Relaxed structures: P4/mmm PdHg(110) on Fm-3m Au(111)

4 cells of PdHg(110) on 9 of Au(111), with [1-12] along [10-1]; the film is strained by +1.8% and −0.4% in the plane and −0.7% along its normal. The learned potential PET-MAD placed the film on the substrate, for up to three pairs of terminations. DFT then relaxed up to 6 Å on each side of the interface, with the rest of the substrate held and the rest of the film rigid, and the same atoms of each slab alone.

The interface (45 Au, 24 Hg and 24 Pd atoms), relaxed in r2SCAN+rVV10:
93
Lattice="8.722 0 0 -4.361 7.5535 0 0 0 35.84" pbc="T T F"
Au 0.001 1.676 6.519
Au 2.909 1.676 6.519
Au 5.816 1.676 6.519
Au -1.452 4.194 6.519
Au 1.455 4.194 6.519
Au 4.362 4.194 6.519
Au -2.906 6.712 6.519
Au 0.001 6.712 6.519
Au 2.909 6.712 6.519
Au 1.454 2.514 8.947
Au 4.361 2.514 8.947
Au 7.269 2.514 8.947
Au 0 5.032 8.947
Au 2.907 5.032 8.947
Au 5.815 5.032 8.947
Au -1.454 7.55 8.947
Au 1.454 7.55 8.947
Au 4.361 7.55 8.947
Au 1.454 0.839 11.318
Au 4.361 0.839 11.318
Au 7.268 0.839 11.318
Au 0 3.357 11.318
Au 2.907 3.357 11.318
Au 5.815 3.357 11.318
Au -1.454 5.875 11.318
Au 1.454 5.875 11.318
Au 4.361 5.875 11.318
Au 5.854 1.644 13.642
Au 2.933 1.665 13.618
Au -1.46 4.202 13.64
Au 0.054 6.696 13.64
Au 0.017 1.651 13.658
Au 1.49 4.198 13.661
Au 4.377 4.188 13.697
Au -2.89 6.706 13.691
Au 2.958 6.686 13.708
Au 4.439 2.403 15.981
Au 1.499 2.493 15.964
Au -1.45 2.585 15.98
Au -0.048 4.992 15.987
Au -1.308 7.537 15.972
Au 0.086 0.038 16.138
Au 5.777 5.065 16.13
Au 1.601 7.476 16.101
Au 2.922 4.95 16.153
Pd 4.715 0.68 18.455
Hg 7.56 1.513 18.466
Hg 4.255 3.514 18.469
Pd -1.646 4.354 18.476
Hg 1.047 5.369 18.461
Pd 3.724 6.284 18.515
Hg -2.338 7.231 18.474
Pd 1.546 2.524 18.66
Hg 3.192 1.565 20.617
Pd 5.902 2.518 20.601
Hg -0.111 3.473 20.616
Hg 5.383 5.335 20.576
Pd -0.641 6.295 20.602
Hg 2.053 7.258 20.564
Pd 0.431 0.605 20.654
Pd 2.643 4.436 20.653
Pd 4.815 0.628 22.741
Hg 7.526 1.574 22.727
Pd 1.538 2.52 22.74
Hg 4.27 3.465 22.727
Pd -1.737 4.411 22.743
Hg 0.99 5.36 22.727
Pd 3.716 6.298 22.73
Hg -2.275 7.234 22.727
Pd 0.447 0.631 24.849
Pd 5.898 2.519 24.849
Pd 2.627 4.407 24.849
Pd -0.644 6.296 24.849
Hg 3.173 1.575 24.856
Hg -0.098 3.464 24.856
Hg 5.354 5.352 24.856
Hg 2.083 7.241 24.856
Hg 7.536 1.58 26.95
Hg 4.265 3.469 26.95
Hg 0.994 5.357 26.95
Hg -2.277 7.245 26.95
Pd 4.811 0.638 26.976
Pd 1.541 2.526 26.976
Pd -1.73 4.415 26.976
Pd 3.721 6.303 26.976
Pd 0.45 0.64 28.939
Pd 5.901 2.528 28.939
Pd 2.63 4.417 28.939
Pd -0.641 6.305 28.939
Hg 3.175 1.581 29.278
Hg -0.095 3.469 29.278
Hg 5.356 5.358 29.278
Hg 2.085 7.246 29.278

The strained slab of P4/mmm PdHg(110) alone (24 Hg and 24 Pd atoms), relaxed in r2SCAN+rVV10:
48
Lattice="8.722 0 0 -4.361 7.5535 0 0 0 24" pbc="T T F"
Hg 7.528 1.58 6.561
Hg 4.257 3.468 6.561
Hg 0.987 5.357 6.561
Hg -2.285 7.244 6.559
Pd 4.802 0.635 6.881
Pd 1.533 2.523 6.881
Pd -1.739 4.413 6.881
Pd 3.714 6.303 6.881
Pd 0.441 0.635 8.824
Hg 3.167 1.578 8.845
Pd 5.893 2.523 8.821
Hg -0.104 3.467 8.844
Pd 2.622 4.412 8.82
Hg 5.348 5.356 8.845
Pd -0.648 6.3 8.823
Hg 2.077 7.244 8.845
Pd 4.803 0.633 10.935
Hg 7.528 1.578 10.945
Pd 1.533 2.523 10.934
Hg 4.258 3.466 10.945
Pd -1.739 4.41 10.935
Hg 0.987 5.354 10.945
Pd 3.713 6.299 10.935
Hg -2.284 7.243 10.946
Pd 0.441 0.63 13.059
Hg 3.168 1.575 13.066
Pd 5.893 2.519 13.059
Hg -0.103 3.464 13.066
Pd 2.622 4.407 13.059
Hg 5.348 5.352 13.066
Pd -0.649 6.296 13.059
Hg 2.078 7.24 13.066
Pd 4.806 0.638 15.186
Hg 7.53 1.58 15.16
Pd 1.535 2.526 15.186
Hg 4.26 3.469 15.16
Pd -1.735 4.415 15.186
Hg 0.989 5.357 15.16
Pd 3.716 6.303 15.186
Hg -2.282 7.245 15.16
Pd 0.444 0.64 17.149
Pd 5.896 2.528 17.149
Pd 2.625 4.416 17.149
Pd -0.646 6.305 17.149
Hg 3.17 1.581 17.488
Hg -0.101 3.469 17.488
Hg 5.351 5.358 17.488
Hg 2.08 7.246 17.488
